Relaxed surfaces of TiCoB3 (Cmcm)

Miller indices refer to the conventional cell with roughly a = 3.1 Å, b = 17.5 Å, c = 3.0 Å. A slab's termination, or an adsorbate's site, needn't be the most stable one. Unless it was free, the lattice is the bulk crystal's, which may come from another functional.

A (131) slab (30 B, 10 Co and 10 Ti atoms), relaxed in r2SCAN:
50
Lattice="4.3305 0 0 0.9605 9.2967 0 0 0 23.6557" pbc="T T F"
B 2.809 7.958 7.425
B 2.877 1.624 7.501
B 1.709 5.078 7.587
Ti 4.891 8.806 7.692
B 1.785 0.323 7.789
Co 0.537 1.968 7.766
Ti 3.847 5.94 7.811
B 1.709 6.765 7.944
Co 2.759 3.478 8.163
B 0.645 3.908 8.173
B 0.792 0.835 9.339
B 5.011 7.228 9.375
Co 2.906 1.251 9.523
B 3.957 4.385 9.555
Ti 2.845 8.052 9.729
Ti 1.788 5.236 9.895
B 5.014 8.886 10.011
Co 0.767 2.756 10.134
B 3.956 6.049 10.121
B 2.917 3.136 10.261
B 3.031 0.105 11.383
Co 0.844 0.503 11.522
B 2.933 6.497 11.466
B 1.885 3.635 11.608
Ti 0.774 7.316 11.761
Ti 4.045 4.479 11.895
B 2.933 8.16 12.048
Co 3.014 1.996 12.133
B 1.886 5.298 12.19
B 0.827 2.394 12.273
B 1.902 8.659 13.395
B 0.862 5.746 13.534
Co 4.052 9.039 13.521
B 4.135 2.91 13.645
Ti 3.031 6.559 13.761
Ti 1.974 3.743 13.926
Co 0.953 1.247 14.132
B 0.862 7.41 14.101
B 3.067 1.663 14.316
B 4.139 4.567 14.281
B 4.174 7.887 15.483
Co 2.06 8.317 15.493
B 3.109 5.03 15.711
Ti 0.971 5.855 15.844
Co 3.321 0.531 15.89
B 2.074 2.176 15.866
Ti 4.258 2.99 15.964
B 3.11 6.717 16.069
B 0.981 0.874 16.155
B 2.01 3.837 16.231

A (131) slab with H2O added as an adsorbate (60 B, 20 Co, 2 H, 1 O and 20 Ti atoms), relaxed in r2SCAN with the first 52 atoms held:
103
Lattice="8.6609 0 0 0.9605 9.2967 0 0 0 23.6557" pbc="T T F"
B 2.809 7.958 6.175
B 7.139 7.958 6.175
B 2.877 1.624 6.251
B 7.208 1.624 6.251
B 1.709 5.078 6.337
B 6.039 5.078 6.337
Ti 4.891 8.806 6.442
Ti 9.222 8.806 6.442
B 1.785 0.323 6.539
B 6.115 0.323 6.539
Co 0.537 1.968 6.516
Co 4.867 1.968 6.516
Ti 3.847 5.94 6.561
Ti 8.178 5.94 6.561
B 1.709 6.765 6.694
B 6.04 6.765 6.694
Co 2.759 3.478 6.913
Co 7.089 3.478 6.913
B 0.645 3.908 6.923
B 4.976 3.908 6.923
B 0.792 0.835 8.089
B 5.122 0.835 8.089
B 5.011 7.228 8.125
B 9.341 7.228 8.125
Co 2.906 1.251 8.273
Co 7.236 1.251 8.273
B 3.957 4.385 8.305
B 8.288 4.385 8.305
Ti 2.845 8.052 8.479
Ti 7.175 8.052 8.479
Ti 1.788 5.236 8.645
Ti 6.118 5.236 8.645
B 5.014 8.886 8.761
B 9.345 8.886 8.761
Co 0.767 2.756 8.884
Co 5.097 2.756 8.884
B 3.956 6.049 8.871
B 8.287 6.049 8.871
B 2.917 3.136 9.011
B 7.247 3.136 9.011
B 3.031 0.105 10.133
B 7.362 0.105 10.133
B 2.933 6.497 10.216
B 7.264 6.497 10.216
Co 0.844 0.503 10.272
Co 5.174 0.503 10.272
B 1.885 3.635 10.358
B 6.216 3.635 10.358
Ti 0.774 7.316 10.511
Ti 5.104 7.316 10.511
Ti 4.045 4.479 10.645
Ti 8.375 4.479 10.645
B 2.934 8.16 10.799
B 7.263 8.159 10.796
Co 3.011 1.995 10.886
Co 7.348 1.997 10.882
B 1.885 5.297 10.941
B 6.217 5.298 10.94
B 0.826 2.395 11.028
B 5.158 2.393 11.023
B 1.9 8.66 12.144
B 6.235 8.66 12.145
B 0.862 5.744 12.284
B 5.193 5.747 12.282
Co 4.054 9.042 12.27
Co 8.383 9.039 12.263
B 4.133 2.91 12.392
B 8.468 2.912 12.403
Ti 3.031 6.561 12.51
Ti 7.363 6.559 12.514
Ti 1.972 3.743 12.681
Ti 6.307 3.742 12.677
B 0.861 7.41 12.849
Co 0.936 1.243 12.895
Co 5.287 1.249 12.882
B 5.193 7.412 12.85
B 4.138 4.569 13.024
B 8.47 4.564 13.039
B 3.065 1.663 13.067
B 7.402 1.669 13.066
B 4.175 7.888 14.231
B 8.504 7.887 14.233
Co 2.059 8.314 14.244
Co 6.391 8.319 14.244
B 3.111 5.034 14.454
B 7.435 5.033 14.451
Co 3.312 0.53 14.644
Co 7.658 0.529 14.622
B 2.072 2.181 14.613
B 6.397 2.176 14.596
Ti 0.974 5.86 14.587
Ti 5.3 5.856 14.591
Ti 4.254 2.99 14.704
Ti 8.588 3.008 14.812
B 3.112 6.718 14.818
B 7.444 6.716 14.82
B 0.992 0.868 14.899
B 5.308 0.877 14.907
B 2.022 3.843 14.979
B 6.319 3.844 14.967
O 8.387 2.909 17.024
H 7.647 2.307 17.177
H 0.512 2.459 17.356

A (131) slab with NH3 added as an adsorbate (60 B, 20 Co, 3 H, 1 N and 20 Ti atoms), relaxed in r2SCAN with the first 52 atoms held:
104
Lattice="8.6609 0 0 0.9605 9.2967 0 0 0 23.6557" pbc="T T F"
B 2.809 7.958 6.175
B 7.139 7.958 6.175
B 2.877 1.624 6.251
B 7.208 1.624 6.251
B 1.709 5.078 6.337
B 6.039 5.078 6.337
Ti 4.891 8.806 6.442
Ti 9.222 8.806 6.442
B 1.785 0.323 6.539
B 6.115 0.323 6.539
Co 0.537 1.968 6.516
Co 4.867 1.968 6.516
Ti 3.847 5.94 6.561
Ti 8.178 5.94 6.561
B 1.709 6.765 6.694
B 6.04 6.765 6.694
Co 2.759 3.478 6.913
Co 7.089 3.478 6.913
B 0.645 3.908 6.923
B 4.976 3.908 6.923
B 0.792 0.835 8.089
B 5.122 0.835 8.089
B 5.011 7.228 8.125
B 9.341 7.228 8.125
Co 2.906 1.251 8.273
Co 7.236 1.251 8.273
B 3.957 4.385 8.305
B 8.288 4.385 8.305
Ti 2.845 8.052 8.479
Ti 7.175 8.052 8.479
Ti 1.788 5.236 8.645
Ti 6.118 5.236 8.645
B 5.014 8.886 8.761
B 9.345 8.886 8.761
Co 0.767 2.756 8.884
Co 5.097 2.756 8.884
B 3.956 6.049 8.871
B 8.287 6.049 8.871
B 2.917 3.136 9.011
B 7.247 3.136 9.011
B 3.031 0.105 10.133
B 7.362 0.105 10.133
B 2.933 6.497 10.216
B 7.264 6.497 10.216
Co 0.844 0.503 10.272
Co 5.174 0.503 10.272
B 1.885 3.635 10.358
B 6.216 3.635 10.358
Ti 0.774 7.316 10.511
Ti 5.104 7.316 10.511
Ti 4.045 4.479 10.645
Ti 8.375 4.479 10.645
B 2.933 8.159 10.796
B 7.264 8.16 10.798
Co 3.018 1.998 10.881
Co 7.341 1.995 10.886
B 1.887 5.298 10.94
B 6.215 5.297 10.941
B 0.828 2.393 11.022
B 5.156 2.395 11.028
B 1.905 8.659 12.145
B 6.231 8.659 12.145
B 0.864 5.747 12.282
B 5.192 5.744 12.284
Co 4.052 9.04 12.263
Co 8.384 9.043 12.27
B 4.137 2.912 12.403
B 8.463 2.91 12.392
Ti 3.033 6.558 12.515
Ti 7.362 6.561 12.509
Ti 1.977 3.741 12.677
Ti 6.302 3.743 12.681
B 0.863 7.412 12.85
B 5.191 7.411 12.848
Co 0.955 1.25 12.881
Co 5.264 1.243 12.898
B 4.14 4.562 13.041
B 8.468 4.569 13.023
B 3.071 1.669 13.066
B 7.394 1.664 13.068
B 4.174 7.886 14.233
B 8.507 7.889 14.231
Co 2.06 8.319 14.246
Co 6.391 8.315 14.245
B 3.107 5.032 14.458
B 7.443 5.035 14.453
Co 3.332 0.528 14.622
Co 7.642 0.53 14.645
B 2.064 2.173 14.584
B 6.404 2.183 14.609
Ti 0.97 5.856 14.588
Ti 5.307 5.861 14.581
Ti 8.585 2.99 14.703
Ti 4.258 3.004 14.829
B 3.115 6.715 14.825
B 7.444 6.718 14.819
B 0.977 0.877 14.907
B 5.327 0.869 14.905
B 1.987 3.843 14.968
B 6.354 3.846 14.981
N 4.041 2.933 17.061
H 3.287 2.303 17.31
H 3.83 3.847 17.445
H 4.896 2.596 17.488
